Relaxed structures: Pm-3n Nb3Te(111) on C2/c MgGeO3(11-1)

2 cells of Nb3Te(111) on 2 of MgGeO3(11-1), with [10-1] along [112]; the film is strained by +4.8% and +0.8% in the plane and −1.9% along its normal. The learned potential PET-MAD placed the film on the substrate, for up to three pairs of terminations. DFT then relaxed up to 6 Å on each side of the interface, with the rest of the substrate held and the rest of the film rigid, and the same atoms of each slab alone.

The interface (40 Ge, 40 Mg, 48 Nb, 120 O and 16 Te atoms), relaxed in r2SCAN+rVV10:
264
Lattice="0.1938 7.7464 0 -13.0369 0 0 0 0 48" pbc="T T F"
O -11.361 5.554 7.457
O -4.843 5.554 7.457
O -10.489 3.039 7.606
O -3.97 3.039 7.606
O -9.838 0.271 8.002
O -3.32 0.271 8.002
Mg -8.748 3.779 7.951
Mg -2.23 3.779 7.951
O -6.966 4.421 8.004
O -0.447 4.421 8.004
Ge -11.851 3.916 8.178
Ge -5.333 3.916 8.178
Ge -10.336 6.548 8.427
Ge -3.817 6.548 8.427
O -12.498 2.02 8.86
O -5.98 2.02 8.86
O -9.072 5.458 8.975
O -2.554 5.458 8.975
Mg -10.48 1.683 9.129
Mg -3.962 1.683 9.129
Mg -7.139 6.151 9.153
Mg -0.621 6.151 9.153
O -8.709 2.673 9.617
O -2.19 2.673 9.617
O -11.589 6.852 9.741
O -5.07 6.852 9.741
Ge -7.3 1.671 9.944
Ge -0.781 1.671 9.944
O -11.306 4.046 10.098
O -4.787 4.046 10.098
O -7.786 0.046 10.197
O -1.268 0.046 10.197
Mg -9.266 4.408 10.683
Mg -2.748 4.408 10.683
O -7.292 5.102 10.93
O -0.773 5.102 10.93
O -10.55 1.109 11.231
O -4.032 1.109 11.231
Ge -12.542 4.007 11.358
Ge -6.023 4.007 11.358
Ge -11.078 7.208 11.4
Ge -4.559 7.208 11.4
O -6.664 2.364 11.545
O -0.146 2.364 11.545
O -9.799 6.091 11.796
O -3.281 6.091 11.796
Mg -7.803 6.796 11.993
Mg -1.284 6.796 11.993
O -9.407 3.454 12.406
O -2.888 3.454 12.406
O -12.42 7.348 12.445
O -5.902 7.348 12.445
Ge -9.764 1.816 12.687
Ge -3.246 1.816 12.687
O -12.009 4.455 13.012
O -5.491 4.455 13.012
O -8.555 0.651 13.153
O -2.036 0.651 13.153
Mg -6.581 1.306 13.392
Mg -0.062 1.306 13.392
Mg -9.981 4.985 13.559
Mg -3.462 4.985 13.559
O -8.007 5.639 13.798
O -1.488 5.639 13.798
O -11.071 1.836 13.939
O -4.552 1.836 13.939
Ge -6.797 4.475 14.264
Ge -0.279 4.475 14.264
O -7.243 2.845 14.512
O -0.724 2.845 14.512
O -10.463 6.671 14.553
O -3.944 6.671 14.553
Mg -8.564 7.275 14.925
Mg -2.046 7.275 14.925
O -6.77 0.193 15.155
O -0.252 0.193 15.155
O -9.872 3.948 15.459
O -3.354 3.948 15.459
Ge -10.574 2.288 15.621
Ge -4.055 2.288 15.621
Ge -11.822 6.828 15.576
Ge -5.304 6.828 15.576
O -12.523 5.168 15.738
O -6.005 5.168 15.738
O -9.3 1.176 16.042
O -2.782 1.176 16.042
Mg -7.313 1.841 16.272
Mg -0.795 1.841 16.272
O -11.933 2.445 16.645
O -5.414 2.445 16.645
O -8.634 6.271 16.685
O -2.116 6.271 16.685
Ge -9.08 4.64 16.933
Ge -2.562 4.64 16.933
O -11.325 7.279 17.258
O -4.806 7.279 17.258
O -7.87 3.476 17.399
O -1.352 3.476 17.399
Mg -12.415 4.131 17.638
Mg -5.896 4.131 17.638
Mg -9.49 0.063 17.805
Mg -2.972 0.063 17.805
O -7.516 0.718 18.044
O -0.998 0.718 18.044
O -10.386 4.661 18.185
O -3.868 4.661 18.185
Ge -12.631 7.3 18.51
Ge -6.113 7.3 18.51
O -9.972 1.749 18.799
O -3.454 1.749 18.799
O -6.558 5.669 18.758
O -0.04 5.669 18.758
Mg -8.073 2.353 19.171
Mg -1.555 2.353 19.171
O -12.605 3.018 19.401
O -6.086 3.018 19.401
O -9.188 6.773 19.705
O -2.669 6.773 19.705
Ge -11.332 1.906 19.822
Ge -4.813 1.906 19.822
Ge -9.889 5.113 19.867
Ge -3.371 5.113 19.867
O -12.033 0.246 19.984
O -5.514 0.246 19.984
O -8.616 4 20.288
O -2.098 4 20.288
Mg -6.629 4.666 20.518
Mg -0.11 4.666 20.518
O -8.144 1.349 20.931
O -1.625 1.349 20.931
O -11.248 5.27 20.89
O -4.73 5.27 20.89
Ge -8.396 7.465 21.179
Ge -1.877 7.465 21.179
O -10.834 2.357 21.504
O -4.316 2.357 21.504
O -7.186 6.301 21.645
O -0.668 6.301 21.645
Mg -11.73 6.955 21.884
Mg -5.212 6.955 21.884
Mg -8.806 2.888 22.051
Mg -2.288 2.888 22.051
O -6.832 3.542 22.29
O -0.313 3.542 22.29
O -9.702 7.486 22.431
O -3.184 7.486 22.431
Ge -12.148 2.374 22.764
Ge -5.613 2.393 22.772
O -12.576 0.741 23.007
O -6.038 0.757 23.001
O -2.746 4.589 23.007
O -9.294 4.589 23.059
Mg -0.869 5.139 23.446
Mg -7.364 5.195 23.392
O -5.37 5.86 23.626
O -11.922 5.819 23.679
O -8.753 1.892 23.895
O -2.173 1.836 24.047
Ge -4.114 4.72 24.01
Ge -9.41 0.234 24.07
Ge -2.897 0.201 24.142
Ge -10.663 4.685 24.07
O -11.367 3.045 24.241
O -4.816 3.094 24.211
O -7.935 6.89 24.497
O -1.411 6.827 24.572
Mg -12.431 7.487 24.763
Mg -5.918 7.552 24.774
O -10.727 0.294 25.137
O -7.463 4.184 25.152
O -4.203 0.32 25.255
O -0.997 4.082 25.251
Ge -8.007 2.596 25.395
Ge -1.46 2.467 25.625
O -3.564 5.144 25.691
O -6.726 1.479 25.782
O -10.116 4.996 25.782
O -0.167 1.314 25.947
Mg -8.111 5.732 26.119
Mg -1.569 5.681 26.231
Mg -11.141 1.875 26.316
O -6.177 6.265 26.344
Mg -4.731 1.85 26.594
O -12.556 6.22 26.613
O -9.081 2.311 26.786
Ge -4.886 5.315 26.862
O -2.617 2.304 26.973
Ge -11.35 5.064 27.069
O -12.101 3.475 27.329
Mg -7.746 0.832 27.448
Mg -0.303 0.203 27.596
O -5.044 3.736 27.626
O -8.57 6.891 27.557
O -1.824 6.98 27.686
O -11.39 0.51 27.794
O -5.809 0.773 27.992
O -4.245 6.107 28.382
O -10.52 4.809 28.714
Ge -2.151 2.417 29.031
Ge -8.223 6.487 29.257
Nb -12.091 3.466 29.421
Nb -2.522 6.849 29.442
Nb -5.418 7.507 29.542
Nb -11.037 0.809 29.567
Nb -9.132 3.287 29.594
Nb -4.507 4.395 29.601
Te -12.874 6.299 30.317
Te -6.468 2.461 30.386
Nb -0.432 1.53 30.906
Nb -2.128 4.346 30.946
Nb -10.105 5.351 30.894
Nb -8.688 0.644 31.015
Nb -3.688 1.34 30.979
Nb -6.757 5.361 31.023
Te -10.806 2.516 31.874
Te -4.128 6.285 31.865
Nb -6.468 0.466 32.495
Nb -4.704 3.411 32.49
Nb -8.072 3.495 32.496
Nb 0.095 4.342 32.474
Nb -11.171 7.336 32.466
Nb -1.425 7.327 32.461
Te -2.066 2.431 33.202
Te -8.499 6.342 33.192
Nb -4.28 0.524 33.998
Nb -12.439 1.45 34.018
Nb -9.127 1.488 33.99
Nb -10.72 4.43 33.983
Nb -5.809 5.339 34.019
Nb -2.493 5.34 33.98
Te -6.411 2.46 34.715
Te -12.833 6.333 34.715
Nb -2.112 0.49 35.448
Nb -3.707 3.459 35.445
Nb -0.373 3.47 35.436
Nb -8.533 4.363 35.448
Nb -10.129 7.332 35.445
Nb -6.795 7.343 35.436
Te -10.748 2.469 36.212
Te -4.132 6.342 36.212
Nb -12.974 0.522 36.979
Nb -8.052 1.487 36.995
Nb -4.785 1.514 36.991
Nb -6.358 4.396 36.979
Nb -11.207 5.388 36.991
Nb -1.437 5.36 36.995
Te -2.043 2.469 37.473
Te -8.464 6.342 37.473
Nb -10.685 0.442 38.415
Nb -12.474 3.383 38.414
Nb -9.081 3.601 38.413
Nb -4.07 4.316 38.415
Nb -5.858 7.256 38.414
Nb -2.465 7.474 38.413
Te -6.408 2.483 39.313
Te -12.83 6.356 39.313
Nb -8.503 0.353 39.704
Nb -0.626 1.503 39.713
Nb -3.572 1.701 39.724
Nb -1.887 4.226 39.704
Nb -7.048 5.376 39.713
Nb -9.993 5.574 39.724
Te -10.727 2.45 40.597
Te -4.112 6.323 40.597

The strained slab of Pm-3n Nb3Te(111) alone (48 Nb and 16 Te atoms), relaxed in r2SCAN+rVV10:
64
Lattice="0.1938 7.7464 0 -13.0369 0 0 0 0 24" pbc="T T F"
Nb -11.012 0.752 6.54
Nb -9.215 3.071 6.548
Nb -4.397 4.625 6.54
Nb -2.6 6.945 6.548
Nb -12.056 3.494 6.558
Nb -5.441 7.367 6.558
Te -6.363 2.451 6.941
Te -12.785 6.324 6.941
Nb -8.728 0.519 7.827
Nb -3.644 1.316 7.824
Nb -0.359 1.56 7.828
Nb -2.113 4.392 7.826
Nb -10.066 5.189 7.824
Nb -6.781 5.433 7.828
Te -10.746 2.424 8.803
Te -4.131 6.297 8.803
Nb -4.708 3.403 9.241
Nb -11.13 7.276 9.241
Nb -6.464 0.485 9.255
Nb -7.995 3.435 9.256
Nb -12.886 4.358 9.255
Nb -1.379 7.308 9.256
Te -2.047 2.439 10.044
Te -8.468 6.312 10.044
Nb -4.264 0.537 10.828
Nb -12.418 1.419 10.846
Nb -9.07 1.457 10.829
Nb -10.686 4.41 10.828
Nb -5.802 5.293 10.846
Nb -2.455 5.33 10.829
Te -6.384 2.436 11.548
Te -12.805 6.309 11.548
Nb -2.084 0.467 12.281
Nb -3.68 3.435 12.279
Nb -0.346 3.447 12.269
Nb -8.506 4.34 12.281
Nb -10.102 7.308 12.279
Nb -6.767 7.32 12.269
Te -10.72 2.445 13.045
Te -4.105 6.318 13.045
Nb -12.946 0.499 13.812
Nb -8.025 1.464 13.828
Nb -4.758 1.491 13.825
Nb -6.331 4.372 13.812
Nb -1.41 5.337 13.828
Nb -11.179 5.364 13.825
Te -2.015 2.445 14.306
Te -8.437 6.319 14.306
Nb -10.658 0.419 15.248
Nb -12.446 3.36 15.247
Nb -9.053 3.577 15.246
Nb -4.043 4.292 15.248
Nb -5.831 7.233 15.247
Nb -2.438 7.451 15.246
Te -6.381 2.459 16.147
Te -12.803 6.332 16.147
Nb -8.475 0.33 16.537
Nb -0.599 1.48 16.547
Nb -1.86 4.203 16.537
Nb -7.021 5.353 16.547
Nb -3.544 1.678 16.557
Nb -9.966 5.551 16.557
Te -10.7 2.426 17.43
Te -4.085 6.299 17.43

The interface (40 Ge, 40 Mg, 48 Nb, 120 O and 16 Te atoms), relaxed in r2SCAN+rVV10:
264
Lattice="0.1938 7.7464 0 -13.0369 0 0 0 0 46.08" pbc="T T F"
O -11.361 5.554 6.77
O -4.843 5.554 6.77
O -10.489 3.039 6.919
O -3.97 3.039 6.919
O -9.838 0.271 7.316
O -3.32 0.271 7.316
Mg -8.748 3.779 7.264
Mg -2.23 3.779 7.264
O -6.966 4.421 7.317
O -0.447 4.421 7.317
Ge -11.851 3.916 7.491
Ge -5.333 3.916 7.491
Ge -10.336 6.548 7.741
Ge -3.817 6.548 7.741
O -12.498 2.02 8.173
O -5.98 2.02 8.173
O -9.072 5.458 8.288
O -2.554 5.458 8.288
Mg -10.48 1.683 8.442
Mg -3.962 1.683 8.442
Mg -7.139 6.151 8.466
Mg -0.621 6.151 8.466
O -8.709 2.673 8.93
O -2.19 2.673 8.93
O -11.589 6.852 9.054
O -5.07 6.852 9.054
Ge -7.3 1.671 9.258
Ge -0.781 1.671 9.258
O -11.306 4.046 9.412
O -4.787 4.046 9.412
O -7.786 0.046 9.51
O -1.268 0.046 9.51
Mg -9.266 4.408 9.996
Mg -2.748 4.408 9.996
O -7.292 5.102 10.243
O -0.773 5.102 10.243
O -10.55 1.109 10.544
O -4.032 1.109 10.544
Ge -12.542 4.007 10.671
Ge -6.023 4.007 10.671
Ge -11.078 7.208 10.714
Ge -4.559 7.208 10.714
O -6.664 2.364 10.859
O -0.146 2.364 10.859
O -9.799 6.091 11.109
O -3.281 6.091 11.109
Mg -7.803 6.796 11.306
Mg -1.284 6.796 11.306
O -9.407 3.454 11.719
O -2.888 3.454 11.719
O -12.42 7.348 11.759
O -5.902 7.348 11.759
Ge -9.764 1.816 12.001
Ge -3.246 1.816 12.001
O -12.009 4.455 12.325
O -5.491 4.455 12.325
O -8.555 0.651 12.466
O -2.036 0.651 12.466
Mg -6.581 1.306 12.705
Mg -0.062 1.306 12.705
Mg -9.981 4.985 12.873
Mg -3.462 4.985 12.873
O -8.007 5.639 13.112
O -1.488 5.639 13.112
O -11.071 1.836 13.253
O -4.552 1.836 13.253
Ge -6.797 4.475 13.577
Ge -0.279 4.475 13.577
O -7.243 2.845 13.825
O -0.724 2.845 13.825
O -10.463 6.671 13.866
O -3.944 6.671 13.866
Mg -8.564 7.275 14.239
Mg -2.046 7.275 14.239
O -6.77 0.193 14.469
O -0.252 0.193 14.469
O -9.872 3.948 14.772
O -3.354 3.948 14.772
Ge -10.574 2.288 14.935
Ge -4.055 2.288 14.935
Ge -11.822 6.828 14.889
Ge -5.304 6.828 14.889
O -12.523 5.168 15.052
O -6.005 5.168 15.052
O -9.3 1.176 15.355
O -2.782 1.176 15.355
Mg -7.313 1.841 15.585
Mg -0.795 1.841 15.585
O -11.933 2.445 15.958
O -5.414 2.445 15.958
O -8.634 6.271 15.999
O -2.116 6.271 15.999
Ge -9.08 4.64 16.247
Ge -2.562 4.64 16.247
O -11.325 7.279 16.571
O -4.806 7.279 16.571
O -7.87 3.476 16.712
O -1.352 3.476 16.712
Mg -12.415 4.131 16.951
Mg -5.896 4.131 16.951
Mg -9.49 0.063 17.119
Mg -2.972 0.063 17.119
O -7.516 0.718 17.358
O -0.998 0.718 17.358
O -10.386 4.661 17.498
O -3.868 4.661 17.498
Ge -12.631 7.3 17.823
Ge -6.113 7.3 17.823
O -9.972 1.749 18.112
O -3.454 1.749 18.112
O -6.558 5.669 18.071
O -0.04 5.669 18.071
Mg -8.073 2.353 18.485
Mg -1.555 2.353 18.485
O -12.605 3.018 18.714
O -6.086 3.018 18.714
O -9.188 6.773 19.018
O -2.669 6.773 19.018
Ge -11.332 1.906 19.135
Ge -4.813 1.906 19.135
Ge -9.889 5.113 19.181
Ge -3.371 5.113 19.181
O -12.033 0.246 19.297
O -5.514 0.246 19.297
O -8.616 4 19.601
O -2.098 4 19.601
Mg -6.629 4.666 19.831
Mg -0.11 4.666 19.831
O -8.144 1.349 20.245
O -1.625 1.349 20.245
O -11.248 5.27 20.204
O -4.73 5.27 20.204
Ge -8.396 7.465 20.492
Ge -1.877 7.465 20.492
O -10.834 2.357 20.817
O -4.316 2.357 20.817
O -7.186 6.301 20.958
O -0.668 6.301 20.958
Mg -11.73 6.955 21.197
Mg -5.212 6.955 21.197
Mg -8.806 2.888 21.365
Mg -2.288 2.888 21.365
O -6.832 3.542 21.604
O -0.313 3.542 21.604
O -9.702 7.486 21.744
O -3.184 7.486 21.744
Ge -12.139 2.384 22.064
Ge -5.623 2.388 22.073
O -12.571 0.754 22.297
O -6.071 0.762 22.317
O -9.27 4.563 22.387
O -2.772 4.564 22.4
Mg -0.867 5.176 22.734
Mg -7.386 5.126 22.802
O -11.908 5.824 22.951
O -5.418 5.838 22.972
O -2.108 1.84 23.182
O -8.646 1.814 23.312
Ge -9.422 0.202 23.414
Ge -2.89 0.234 23.42
Ge -10.642 4.717 23.384
Ge -4.131 4.755 23.411
O -11.345 3.064 23.546
O -4.876 3.116 23.56
O -1.405 6.859 23.8
O -7.972 6.824 23.888
Mg -12.456 7.485 24.023
Mg -5.953 7.512 24.066
O -10.786 0.281 24.429
O -4.262 0.394 24.424
O -0.907 4.201 24.543
Ge -1.409 2.572 24.692
O -7.575 4.05 24.723
Ge -8.025 2.399 24.945
O -10.138 5.102 25.076
O -3.608 5.229 25.079
O -0.125 1.464 25.184
O -6.651 1.358 25.348
Mg -4.782 2.173 25.446
Mg -11.256 2.014 25.48
Mg -1.645 5.857 25.547
Mg -8.142 5.778 25.604
O -2.817 2.498 25.73
O -12.626 6.248 25.841
O -6.175 6.291 25.754
O -9.354 1.99 26.026
Ge -11.392 5.131 26.359
Ge -4.828 5.382 26.403
O -1.92 7.671 26.434
Mg -0.229 0.238 26.8
O -5.097 3.752 26.922
Mg -6.404 0.129 27.035
O -11.593 3.502 26.951
O -11.394 0.378 27.247
Ge -2.647 1.421 27.25
O -8.268 7.146 27.193
O -4.571 1.291 27.391
O -4.386 6.525 27.611
Ge -9.701 0.825 27.723
O -10.388 5.57 27.821
Te -7.54 2.359 28.563
Te -1.331 5.417 28.571
Nb -4.783 2.937 28.905
Nb -10.664 3.916 29.094
Nb -8.684 6.293 29.1
Nb -4.141 0.013 29.173
Nb -11.417 6.882 29.192
Nb -2.029 2.577 29.416
Te -12.412 1.782 29.953
Te -5.878 5.573 29.965
Nb -9.598 0.793 30.436
Nb -6.34 0.898 30.613
Nb -1.521 7.586 30.565
Nb -8.2 3.859 30.667
Nb -3.123 4.643 30.7
Nb -12.733 4.739 30.699
Te -3.744 1.802 31.481
Te -10.157 5.714 31.522
Nb -10.704 2.8 32.081
Nb -5.861 3.728 32.131
Nb -7.416 6.713 32.12
Nb -4.146 6.661 32.098
Nb -12.291 7.589 32.103
Nb -0.956 2.812 32.172
Te -8.067 1.824 32.844
Te -1.433 5.679 32.857
Nb -5.388 0.818 33.64
Nb -2.094 0.811 33.606
Nb -3.667 3.762 33.632
Nb -8.494 4.716 33.627
Nb -10.084 7.643 33.623
Nb -11.802 4.673 33.67
Te -12.402 1.806 34.364
Te -5.787 5.679 34.364
Nb -9.707 2.807 35.088
Nb -6.359 2.823 35.078
Nb -1.486 3.7 35.092
Nb -12.78 6.696 35.078
Nb -3.092 6.68 35.088
Nb -7.908 7.573 35.092
Te -3.702 1.815 35.848
Te -10.123 5.688 35.848
Nb -12.341 3.744 36.643
Nb -5.725 7.618 36.643
Nb -10.779 0.85 36.653
Nb -1.013 0.841 36.66
Nb -7.435 4.714 36.66
Nb -4.164 4.723 36.653
Te -8.032 1.816 37.086
Te -1.416 5.69 37.086
Nb -2.065 2.958 38.046
Nb -10.029 3.693 38.048
Nb -8.486 6.831 38.046
Nb -3.414 7.567 38.048
Nb -5.417 2.69 38.055
Nb -11.839 6.563 38.055
Te -12.412 1.825 38.994
Te -5.796 5.698 38.994
Nb -6.699 0.805 39.342
Nb -9.572 1.128 39.33
Nb -7.806 3.534 39.323
Nb -0.084 4.678 39.342
Nb -2.956 5.001 39.33
Nb -1.191 7.407 39.323

The strained slab of Pm-3n Nb3Te(111) alone (48 Nb and 16 Te atoms), relaxed in r2SCAN+rVV10:
64
Lattice="0.1938 7.7464 0 -13.0369 0 0 0 0 24" pbc="T T F"
Te -8.094 1.854 6.551
Te -1.479 5.727 6.551
Nb -3.913 0.079 7.437
Nb -2.202 2.526 7.429
Nb -10.334 3.952 7.437
Nb -8.624 6.4 7.429
Nb -5.128 2.846 7.465
Nb -11.549 6.719 7.465
Te -12.396 1.838 7.854
Te -5.78 5.711 7.854
Nb -9.712 0.7 8.71
Nb -6.353 0.902 8.725
Nb -8.103 3.825 8.729
Nb -3.096 4.573 8.71
Nb -12.774 4.775 8.725
Nb -1.488 7.698 8.729
Te -3.728 1.813 9.669
Te -10.149 5.686 9.669
Nb -10.728 2.798 10.151
Nb -0.983 2.81 10.163
Nb -5.86 3.745 10.174
Nb -7.404 6.684 10.163
Nb -4.113 6.671 10.151
Nb -12.282 7.618 10.174
Te -8.066 1.822 10.927
Te -1.45 5.696 10.927
Nb -5.396 0.818 11.741
Nb -2.06 0.84 11.727
Nb -3.664 3.787 11.728
Nb -11.817 4.691 11.741
Nb -8.482 4.714 11.727
Nb -10.085 7.66 11.728
Te -12.402 1.822 12.453
Te -5.787 5.696 12.453
Nb -9.707 2.824 13.177
Nb -6.359 2.84 13.167
Nb -1.486 3.716 13.181
Nb -12.78 6.713 13.167
Nb -3.091 6.697 13.177
Nb -7.908 7.589 13.181
Te -3.702 1.832 13.937
Te -10.123 5.705 13.937
Nb -10.779 0.866 14.742
Nb -1.013 0.858 14.749
Nb -12.341 3.761 14.732
Nb -7.435 4.731 14.749
Nb -4.164 4.739 14.742
Nb -5.725 7.634 14.732
Te -8.032 1.833 15.175
Te -1.416 5.706 15.175
Nb -5.417 2.707 16.144
Nb -2.065 2.974 16.135
Nb -10.029 3.71 16.137
Nb -11.839 6.58 16.144
Nb -8.486 6.848 16.135
Nb -3.414 7.583 16.137
Te -12.412 1.841 17.083
Te -5.796 5.715 17.083
Nb -6.699 0.822 17.431
Nb -9.571 1.144 17.418
Nb -7.806 3.55 17.412
Nb -0.084 4.695 17.431
Nb -2.956 5.018 17.418
Nb -1.191 7.424 17.412
